Relaxed surfaces of Ac2O3 (P-3m1)

Miller indices refer to the conventional cell with roughly a = 4.1 Å, c = 6.4 Å. A slab's termination, or an adsorbate's site, needn't be the most stable one. Unless it was free, the lattice is the bulk crystal's, which may come from another functional.

A (11-22) slab (12 Ac and 18 O atoms), relaxed in r2SCAN with the first 12 atoms held:
30
Lattice="7.0928 0 0 0 7.5271 0 0 0 26.1397" pbc="T T F"
Ac 2.364 6.599 11.336
Ac 1.182 2.885 11.368
O 4.729 7.183 11.715
O 3.546 4.185 12.211
O 2.364 1.187 12.707
Ac 4.729 1.771 13.086
Ac 5.911 5.486 13.054
O 1.182 6.069 13.433
O 0 3.071 13.929
O 5.911 0.073 14.425
Ac 1.182 0.657 14.804
Ac 2.364 4.372 14.772
Ac 2.713 1.165 8.115
O 4.888 1.919 8.268
O 3.708 6.716 9.022
O 2.559 3.148 9.364
Ac 5.92 0.126 9.711
Ac 4.755 3.947 9.679
O 1.222 0.729 9.919
O 6.873 5.256 10.674
O 5.918 2.277 10.971
O 4.721 4.98 15.169
O 3.766 2 15.466
O 2.324 6.527 16.22
Ac 4.719 7.13 16.429
Ac 5.884 3.309 16.461
O 0.988 4.109 16.776
O 6.931 0.54 17.118
O 5.751 5.338 17.872
Ac 0.834 6.092 18.025

A (10-10) slab (16 Ac and 24 O atoms), relaxed in r2SCAN:
40
Lattice="7.5271 0 0 3.0714 6.8719 0 0 0 29.9855" pbc="T T F"
O 0.22 0.143 8.523
O 4.374 0.529 9.163
Ac 7.813 2.415 9.213
O 2.268 3.778 9.163
Ac 5.393 6.148 9.213
O 6.935 4.497 10.12
Ac 9.205 5.968 10.055
Ac 3.994 2.59 10.326
O 1.97 1.278 10.455
O 6.55 1.725 11.434
O 4.247 5.276 11.434
O 8.659 5.614 12.521
Ac 6.57 4.26 12.591
Ac 1.274 0.826 12.716
O 3.493 2.265 12.67
Ac 5.129 0.814 13.79
O 8.283 2.97 13.835
Ac 2.836 4.351 13.79
O 6.091 6.35 13.835
O 10.547 6.839 14.923
O 5.35 3.469 15.062
O 4.544 0.466 16.151
Ac 7.697 2.622 16.195
O 2.279 3.958 16.151
Ac 5.535 5.957 16.195
O 1.806 1.171 17.315
Ac 4.025 2.61 17.269
Ac 9.328 6.048 17.395
O 7.239 4.694 17.465
O 6.277 1.711 18.552
O 4.123 5.032 18.552
O 3.329 2.158 19.531
Ac 1.305 0.846 19.66
Ac 6.693 4.339 19.931
O 8.963 5.811 19.866
Ac 5.013 1.021 20.772
O 8.452 2.907 20.823
Ac 2.978 4.16 20.772
O 6.103 6.53 20.823
O 5.079 3.293 21.462

A (10-11) slab (10 Ac and 15 O atoms), relaxed in r2SCAN:
25
Lattice="4.095 0 0 2.0475 7.2432 0 0 0 30.7745" pbc="T T F"
Ac 2.048 0.182 8.178
O 2.048 2.363 9.009
O 4.095 0.45 9.166
O 4.095 5.548 9.593
Ac 4.095 2.875 10.272
Ac 2.048 6.116 11.151
O 4.095 1.262 12.139
O 2.048 3.745 12.169
O 4.095 6.326 12.524
Ac 2.048 1.289 13.55
Ac 4.095 4.503 14.125
O 4.095 2.034 15.387
O 2.048 4.546 15.417
O 4.095 6.766 15.357
Ac 2.048 6.809 16.65
Ac 2.048 2.779 17.224
O 2.048 4.985 18.251
O 2.048 0.323 18.605
O 4.095 2.807 18.635
Ac 4.095 5.195 19.623
Ac 4.095 1.193 20.502
O 2.048 5.764 21.182
O 4.095 3.619 21.608
O 2.048 1.705 21.765
Ac 2.048 3.886 22.596

A (01-13) slab (12 Ac and 18 O atoms), relaxed in r2SCAN:
30
Lattice="4.095 0 0 -2.0475 12.3725 0 0 0 26.3096" pbc="T T F"
O 0 3.205 7.886
Ac 2.047 1.857 8.029
O 0 0.301 8.764
O 2.047 9.306 9.357
Ac 0 10.511 9.355
Ac 0 4.607 9.831
O 2.048 5.794 10.061
O 2.048 2.72 10.201
Ac 0 1.076 11.24
O 0 12.081 11.231
Ac 2.048 7.88 11.395
O 0 9.234 11.433
O 0 6.147 12.458
O 0 3.026 12.772
Ac 2.048 4.507 12.987
Ac 0 10.741 13.322
O 2.048 12.222 13.538
O 2.048 9.101 13.852
O 2.048 6.014 14.876
Ac 0 7.368 14.915
Ac 0 1.799 15.07
O 2.048 3.166 15.079
O 2.048 0.155 16.108
O 0 9.454 16.249
Ac 2.048 10.641 16.479
Ac 2.048 4.736 16.954
O 0 5.942 16.952
O 0 2.574 17.545
Ac 2.048 1.019 18.281
O 2.048 12.043 18.424
